Relaxed structures: R-3m Bi3Se4(0001) on P6/mmm YSi2(10-11)

8 cells of Bi3Se4(0001) on 6 of YSi2(10-11), with [5-4-10] along [11-2-3]; the film is strained by +1.4% and −1.5% in the plane and +0.1% along its normal. The learned potential PET-MAD placed the film on the substrate, for up to three pairs of terminations. DFT then relaxed up to 6 Å on each side of the interface, with the rest of the substrate held and the rest of the film rigid, and the same atoms of each slab alone.

The interface (24 Bi, 32 Se, 60 Si and 30 Y atoms), relaxed in r2SCAN+rVV10:
146
Lattice="-4.0667 10.622 0 -10.1667 -5.311 0 0 0 38.4" pbc="T T F"
Si -8.133 -1.769 7.157
Si -4.066 -1.769 7.157
Si -10.167 3.542 7.157
Si -6.1 3.542 7.157
Si -2.033 3.542 7.157
Si -4.066 8.853 7.157
Y -10.173 -3.919 7.868
Y -12.206 1.392 7.868
Y -8.14 1.392 7.868
Y -4.073 1.392 7.868
Y -10.173 6.703 7.868
Y -6.106 6.703 7.868
Si -10.165 -0.86 7.976
Si -6.098 -0.86 7.976
Si -2.032 -0.86 7.976
Si -12.198 4.451 7.976
Si -8.132 4.451 7.976
Si -4.065 4.451 7.976
Si -10.166 0.495 9.932
Si -6.099 0.495 9.932
Si -2.033 0.495 9.932
Si -12.199 5.806 9.932
Si -8.133 5.806 9.932
Si -4.066 5.806 9.932
Y -8.131 -1.721 10.343
Y -4.064 -1.721 10.343
Y -10.164 3.59 10.343
Y -6.097 3.59 10.343
Y -2.031 3.59 10.343
Y -4.064 8.901 10.343
Si -10.164 -3.994 10.78
Si -12.197 1.317 10.78
Si -8.13 1.317 10.78
Si -4.064 1.317 10.78
Si -10.164 6.628 10.78
Si -6.097 6.628 10.78
Si -10.167 -2.405 12.517
Si -6.1 -2.405 12.517
Si -12.2 2.906 12.517
Si -8.133 2.906 12.517
Si -4.067 2.906 12.517
Si -6.1 8.217 12.517
Y -10.167 0.64 12.956
Y -6.1 0.64 12.956
Y -2.033 0.64 12.956
Y -12.2 5.951 12.956
Y -8.133 5.951 12.956
Y -4.067 5.951 12.956
Si -8.133 -1.626 13.395
Si -4.067 -1.626 13.395
Si -10.167 3.685 13.395
Si -6.1 3.685 13.395
Si -2.033 3.685 13.395
Si -4.067 8.996 13.395
Si -6.069 5.249 15.141
Si -12.171 -0.06 15.151
Si -8.168 -0.093 15.196
Si -4.121 -0.089 15.2
Si -10.21 5.247 15.152
Si -4.115 10.533 15.212
Y -10.208 -2.358 15.55
Y -6.135 -2.381 15.53
Y -12.174 2.959 15.533
Y -8.144 2.968 15.506
Y -4.103 2.971 15.502
Y -6.082 8.261 15.54
Si -8.127 5.982 16
Si -4.029 6.029 16.031
Si -10.17 0.727 16.093
Si -6.141 0.679 16.092
Si -2.077 0.655 16.101
Si -12.243 5.963 16.12
Si -10.078 2.315 17.815
Si -6.14 2.296 17.756
Si -2.174 2.276 17.753
Si -8.13 7.464 17.831
Si -4.019 7.562 17.807
Si -8.217 -3.195 17.973
Y -12.149 -0.043 18.189
Y -10.143 5.258 18.226
Y -6.048 5.326 18.169
Y -8.185 -0.081 18.275
Y -4.171 -0.063 18.288
Y -0.2 -0.046 18.465
Si -6.12 -2.391 18.626
Si -10.308 -2.317 18.734
Si -4.148 3.11 18.74
Si -6.103 8.266 18.705
Si -8.046 3.142 18.831
Si -12.122 2.988 18.851
Se -6.256 0.164 20.445
Se -2.392 0.747 20.474
Se -9.737 0.366 20.771
Se -5.289 5.754 21.011
Se -9.743 4.673 21.124
Bi -12.241 1.444 21.194
Bi -1.376 3.444 21.203
Se -3.796 9.312 21.176
Bi -4.597 3.132 21.439
Se -8.063 8.261 21.393
Se -8.254 -3 21.45
Bi -7.689 2.335 21.457
Bi -7.582 5.871 22.609
Bi -6.408 -1.507 22.696
Bi -2.033 -0.798 22.694
Bi -11.981 5.276 22.712
Se -10.235 -4.54 24.692
Se -8.639 -0.536 24.72
Se -4.344 0.142 24.684
Se -11.462 2.78 24.734
Se -7.15 3.447 24.737
Se -2.829 4.106 24.737
Se -9.958 6.761 24.667
Se -5.678 7.395 24.685
Bi -8.256 -2.985 26.261
Bi -11.052 0.334 26.261
Bi -6.731 0.998 26.261
Bi -2.41 1.662 26.261
Bi -9.527 4.317 26.261
Bi -5.206 4.981 26.261
Bi -8.002 8.3 26.261
Bi -3.681 8.964 26.261
Se -10.607 -2.117 27.892
Se -6.287 -1.453 27.892
Se -1.966 -0.789 27.892
Se -9.082 1.866 27.892
Se -4.762 2.53 27.892
Se -11.878 5.185 27.892
Se -7.557 5.849 27.892
Se -3.237 6.513 27.892
Bi -10.149 -4.578 29.88
Bi -8.624 -0.595 29.88
Bi -4.303 0.069 29.88
Bi -11.42 2.724 29.88
Bi -7.099 3.388 29.88
Bi -2.778 4.052 29.88
Bi -9.895 6.708 29.88
Bi -5.574 7.371 29.88
Se -8.196 -3.034 31.274
Se -10.992 0.285 31.274
Se -6.671 0.949 31.274
Se -2.351 1.613 31.274
Se -9.467 4.268 31.274
Se -5.146 4.932 31.274
Se -7.942 8.251 31.274
Se -3.621 8.915 31.274

The strained slab of R-3m Bi3Se4(0001) alone (24 Bi and 32 Se atoms), relaxed in r2SCAN+rVV10:
56
Lattice="-4.0667 10.622 0 -10.1667 -5.311 0 0 0 23.04" pbc="T T F"
Se -8.318 -2.933 6.538
Se -11.114 0.386 6.538
Se -6.793 1.05 6.538
Se -2.473 1.714 6.538
Se -9.589 4.37 6.538
Se -5.268 5.033 6.538
Se -8.064 8.353 6.538
Se -3.743 9.017 6.538
Bi -10.683 -2.053 7.911
Bi -6.362 -1.389 7.911
Bi -2.041 -0.726 7.911
Bi -9.158 1.93 7.911
Bi -4.837 2.594 7.911
Bi -11.954 5.249 7.911
Bi -7.633 5.913 7.911
Bi -3.312 6.577 7.911
Se -10.223 -4.519 9.896
Se -8.698 -0.535 9.896
Se -4.378 0.128 9.896
Se -11.494 2.784 9.896
Se -7.173 3.448 9.896
Se -2.852 4.112 9.896
Se -9.969 6.767 9.896
Se -5.648 7.431 9.896
Bi -8.258 -2.983 11.518
Bi -11.054 0.337 11.518
Bi -6.733 1 11.518
Bi -2.412 1.664 11.518
Bi -9.529 4.32 11.518
Bi -5.208 4.984 11.518
Bi -8.004 8.303 11.518
Bi -3.683 8.967 11.518
Se -10.609 -2.114 13.15
Se -6.288 -1.451 13.15
Se -1.968 -0.787 13.15
Se -9.084 1.869 13.15
Se -4.763 2.533 13.15
Se -11.88 5.188 13.15
Se -7.559 5.852 13.15
Se -3.239 6.516 13.15
Bi -10.151 -4.576 15.137
Bi -8.626 -0.593 15.137
Bi -4.305 0.071 15.137
Bi -11.422 2.727 15.137
Bi -7.101 3.391 15.137
Bi -2.78 4.055 15.137
Bi -9.897 6.71 15.137
Bi -5.576 7.374 15.137
Se -8.198 -3.032 16.531
Se -10.994 0.288 16.531
Se -6.673 0.951 16.531
Se -2.352 1.615 16.531
Se -9.469 4.271 16.531
Se -5.148 4.935 16.531
Se -7.944 8.254 16.531
Se -3.623 8.918 16.531
